Relaxed surfaces of AsSc3Te3 (I4132)

Miller indices refer to the conventional cell with roughly a = 11.4 Å. A slab's termination, or an adsorbate's site, needn't be the most stable one. Unless it was free, the lattice is the bulk crystal's, which may come from another functional.

A (100) slab (8 As, 24 Sc and 24 Te atoms), relaxed in r2SCAN+rVV10:
56
Lattice="11.399 0 0 0 11.399 0 0 0 23.5996" pbc="T T F"
Te 10.052 1.37 6.975
Te 1.347 4.33 6.975
Te 4.23 1.38 7.404
Te 7.169 4.32 7.404
Te 4.278 7.154 7.397
Te 7.121 9.944 7.397
Sc 1.39 1.387 7.595
Sc 10.009 4.313 7.595
Sc 1.304 7.155 7.631
As 9.991 7.155 7.56
As 1.408 9.943 7.56
Sc 10.095 9.944 7.631
Sc 7.286 7.106 7.782
Sc 4.113 9.992 7.782
Sc 4.273 1.364 10.32
Te 7.149 1.419 10.345
Te 4.25 4.28 10.345
Sc 7.126 4.336 10.32
Sc 9.916 7.137 10.3
Sc 1.483 9.961 10.3
Te 1.379 1.47 10.408
Te 10.02 4.229 10.408
Te 1.445 7.062 10.42
As 7.131 7.135 10.443
Sc 4.364 7.179 10.357
Sc 7.035 9.919 10.357
As 4.268 9.964 10.443
Te 9.954 10.037 10.42
As 4.268 1.435 13.157
Te 9.954 1.362 13.18
Sc 7.035 1.48 13.243
Sc 4.364 4.22 13.243
Te 1.445 4.337 13.18
As 7.131 4.264 13.157
Te 10.02 7.17 13.192
Te 1.379 9.929 13.192
Sc 1.483 1.438 13.299
Sc 9.916 4.262 13.299
Te 4.25 7.119 13.255
Sc 7.126 7.063 13.279
Sc 4.273 10.035 13.279
Te 7.149 9.98 13.255
Sc 4.113 1.407 15.817
Sc 7.286 4.293 15.817
As 1.408 1.456 16.04
Sc 10.095 1.455 15.969
Sc 1.304 4.244 15.969
As 9.991 4.244 16.04
Sc 10.009 7.086 16.004
Sc 1.39 10.012 16.004
Te 7.121 1.455 16.202
Te 4.278 4.245 16.202
Te 7.169 7.079 16.195
Te 4.23 10.019 16.195
Te 1.347 7.069 16.624
Te 10.052 10.029 16.624

A (310) slab (12 As, 36 Sc and 36 Te atoms), relaxed in r2SCAN+rVV10:
84
Lattice="11.399 0 0 -5.6995 18.0234 0 0 0 25.7626" pbc="T T F"
Te -4.42 16.294 7.291
Te 1.557 16.335 7.323
Te 3.975 10.55 7.55
Te 4.343 1.135 7.907
Sc 4.268 16.586 7.851
Te -1.308 9.997 8.234
Sc 1.446 0.928 8.444
Sc 7.166 0.991 8.532
As 9.982 1.04 8.484
Sc 1.471 10.312 8.591
Te 1.391 3.713 8.747
Te 7.121 12.574 9.174
Sc 4.329 3.565 9.332
As 7.164 3.598 9.328
Sc 4.141 12.645 9.344
Sc 9.952 3.518 9.402
As 1.374 12.738 9.422
Sc -1.344 12.521 9.539
Te -1.445 6.325 10.078
Te 4.322 6.309 10.08
Sc -4.361 15.305 10.072
Te -1.436 15.327 10.075
Sc 1.485 15.306 10.068
As 4.266 15.327 10.202
Sc 7.1 6.071 10.411
Te 7.101 8.983 11.024
Sc -1.42 9.072 11.032
Sc 4.277 18.018 11.037
Te 1.485 0.011 11.096
Te 7.074 0.006 11.149
Te 1.495 8.987 11.06
Te 4.235 2.66 11.993
Sc 7.142 2.799 11.957
Te 4.289 11.666 11.977
Sc 1.358 11.782 11.985
Sc 7.199 11.756 11.981
Te 10.043 2.713 12.082
As -1.428 11.69 12.066
Te 1.423 5.337 12.844
Sc -1.478 14.345 12.845
As -4.264 14.435 12.776
Sc 4.335 5.417 12.865
Sc -1.478 5.481 12.918
Sc 4.335 14.409 12.897
Te 1.423 14.489 12.918
As 7.135 5.391 12.986
As -1.428 8.136 13.697
Te -1.356 17.112 13.681
Sc 1.358 8.043 13.778
Sc 7.199 8.07 13.782
Te 4.289 8.16 13.786
Sc -4.257 17.027 13.805
Te 4.235 17.165 13.769
Te 1.375 1.797 14.614
Sc 4.277 1.808 14.726
Te 7.185 1.792 14.667
Sc -1.42 10.754 14.731
Te 1.495 10.839 14.703
Te 7.101 10.842 14.738
Sc -4.299 13.755 15.351
As 4.266 4.499 15.561
Sc 1.485 4.52 15.695
Sc 7.038 4.521 15.69
Te 9.963 4.499 15.688
Te -1.445 13.5 15.685
Te 4.322 13.516 15.682
Sc -1.344 7.305 16.224
As 1.374 7.087 16.34
Sc 4.141 7.18 16.419
As -4.235 16.228 16.435
Sc -1.447 16.308 16.361
Sc 4.329 16.261 16.43
Te 7.121 7.251 16.589
Te 1.391 16.113 17.016
Sc 1.466 0.812 17.231
Sc 1.471 9.514 17.172
As 4.282 0.763 17.279
Sc 7.145 0.874 17.319
Te -1.308 9.828 17.528
Te 10.042 0.667 17.856
Sc 4.268 3.24 17.912
Te 3.975 9.275 18.213
Te 1.557 3.49 18.44
Te 6.979 3.532 18.471

A (110) slab (8 As, 24 Sc and 24 Te atoms), relaxed in r2SCAN+rVV10:
56
Lattice="9.8718 0 0 -3.2906 9.3072 0 0 0 31.0568" pbc="T T F"
Te 3.478 3.188 6.974
Te 5.766 7.999 7.411
Sc 4.283 5.645 7.842
Te 8.998 2.267 9.371
Te 2.393 6.999 9.415
Te -0.815 9.299 9.364
Sc 4.17 2.443 9.533
Sc 4.282 9.184 9.645
As 5.803 4.681 9.671
Sc 7.21 7.001 9.656
As 5.769 1.131 11.425
Sc 7.354 3.406 11.413
Te -0.801 5.799 11.448
Sc 0.785 1.106 11.47
Te 2.4 3.519 11.451
Sc 4.171 5.823 11.53
Sc 0.791 8.258 11.51
As 5.758 8.131 11.582
Sc 7.365 0.02 13.425
Sc 4.113 2.228 13.428
As 2.452 0.004 13.488
Te -0.802 2.337 13.536
Sc -2.43 7.041 13.493
Te 2.434 6.969 13.526
Te 5.772 4.619 13.567
Sc 0.921 1.086 15.519
Te 5.763 1.185 15.54
Te 2.487 3.502 15.517
Te -0.822 5.773 15.521
Te 5.717 8.13 15.536
Sc 0.717 8.211 15.538
Te 9.049 2.291 17.531
Te 5.721 4.655 17.49
Te 2.471 7.004 17.52
Sc 4.02 2.293 17.629
Sc 0.854 4.624 17.631
Sc -2.423 7.036 17.564
As -0.813 9.293 17.569
Sc 0.941 1.171 19.547
Sc 7.39 3.546 19.527
As -0.834 5.812 19.475
Te 5.808 1.109 19.606
As 2.434 3.489 19.632
Sc 4.05 5.742 19.643
Sc 0.781 8.089 19.586
Te 5.734 8.159 19.609
As 5.77 4.704 21.386
Sc 0.65 4.771 21.411
Sc -2.384 6.805 21.4
Sc 4.204 2.419 21.524
Te -0.78 2.262 21.641
Te 2.458 0.005 21.693
Te 2.429 6.913 21.685
Sc 7.185 3.593 23.215
Te -0.961 5.776 23.645
Te 5.136 2.015 24.083

A (411) slab (16 As, 48 Sc and 48 Te atoms), relaxed in r2SCAN+rVV10 with the first 40 atoms held:
112
Lattice="16.1206 0 0 -8.0603 17.0985 0 0 0 25.7075" pbc="T T F"
Sc 1.962 5.25 10.927
Sc -2.015 5.325 10.874
Sc 0.053 15.649 11.422
As 0 7.124 11.51
Te 4.066 7.124 11.51
Te 8.024 7.124 11.51
As 12.09 7.124 11.51
Sc -4.083 15.749 11.457
Sc 3.977 15.598 11.564
Sc 8.113 15.699 11.599
Sc -2.015 8.924 12.147
Sc 1.962 8.999 12.093
As 2.015 0.475 12.182
Te 6.063 0.484 12.212
Te 10.075 0.509 12.194
Te 14.087 0.501 12.164
Sc 10.129 8.949 12.235
Te -4.012 10.95 12.836
Te 8.042 10.915 12.824
Sc 0.106 2.375 12.854
Sc 3.924 2.375 12.854
Te -0.018 10.933 12.884
Te 4.048 10.898 12.872
Te 10.075 4.24 13.513
Te 14.087 4.249 13.544
As 2.015 4.275 13.525
Te 6.063 4.266 13.495
Sc 2.068 12.899 13.472
Sc 10.022 12.849 13.614
Sc 6.045 12.924 13.561
Sc 0.053 6.149 14.109
Sc 12.037 6.25 14.144
Te -3.994 14.724 14.197
Te -0.036 14.724 14.197
As 4.03 14.724 14.197
As 8.06 14.724 14.197
Sc 3.977 6.099 14.25
Sc 8.113 6.2 14.286
Sc 6.045 16.523 14.833
Sc -6.098 16.598 14.78
Te -3.989 13.52 6.776
Te 0.121 12.996 7.342
Sc 8.181 5.123 7.493
Te 6.033 6.691 7.501
Te 2.042 6.247 8.117
Te -1.998 6.303 8.12
As 10.054 6.53 8.199
Sc -2.006 14.819 8.235
Sc -5.71 14.936 8.326
Sc 1.732 14.934 8.476
Te 4.004 16.527 8.667
Te 8.158 16.588 8.724
Sc 3.916 8.197 8.921
Te 5.895 10.264 8.881
As -3.954 16.748 8.894
As -0.056 16.745 8.876
Sc 0.064 8.045 9.025
Sc 12.068 8.049 9.023
Sc 8.061 8.298 8.951
Te -1.992 10.052 9.403
As 2.014 9.983 9.534
Te 10.133 10.088 9.507
Sc 6.011 1.287 9.587
Sc 10.171 1.342 9.556
Te 8.074 3.37 9.631
Sc 2.067 1.283 9.676
Te 12.1 3.361 9.978
Te 0.004 3.298 10.106
Te 4.044 3.353 10.077
Sc 0.145 11.855 10.065
Sc 3.935 11.758 10.236
Sc 10.161 5.301 10.652
Te -6.043 13.704 10.827
Te -2.037 13.742 10.847
As 2.038 13.76 10.839
Te 6.044 13.763 10.788
Te -2.014 8.074 14.91
Te 2.027 8.141 14.883
Te 6.022 8.12 14.87
As 10.096 8.095 14.87
Sc 1.958 16.59 15.031
Sc -4.102 10.106 15.482
Te -0.01 1.44 15.604
Te 4.046 1.382 15.611
Sc 8.218 10.001 15.643
Te 12.113 1.426 15.797
Sc 2.091 3.465 16.036
Sc 6.083 3.387 16.125
Te 8.103 1.373 16.161
Sc 9.947 3.488 16.162
Te 1.971 11.785 16.202
As 10.11 11.87 16.174
Te 6.078 11.848 16.328
Sc 3.896 13.725 16.643
Sc 8.265 13.72 16.651
As 4.132 5.078 16.794
Te -2.123 11.56 16.779
Sc -0.111 13.695 16.837
As 7.959 5.17 16.852
Sc -3.986 13.736 16.866
Te 0.106 5.241 16.991
Te 11.999 5.291 17.049
Sc 9.779 6.954 17.244
Sc 2.366 6.883 17.379
Sc 6.023 7.051 17.482
As 1.969 15.393 17.514
Te -6.057 15.612 17.589
Te 6.088 15.498 17.712
Te -2.006 15.329 17.973
Sc 3.803 16.927 18.034
Te 8.158 8.886 18.369
Te 4.038 8.325 18.956
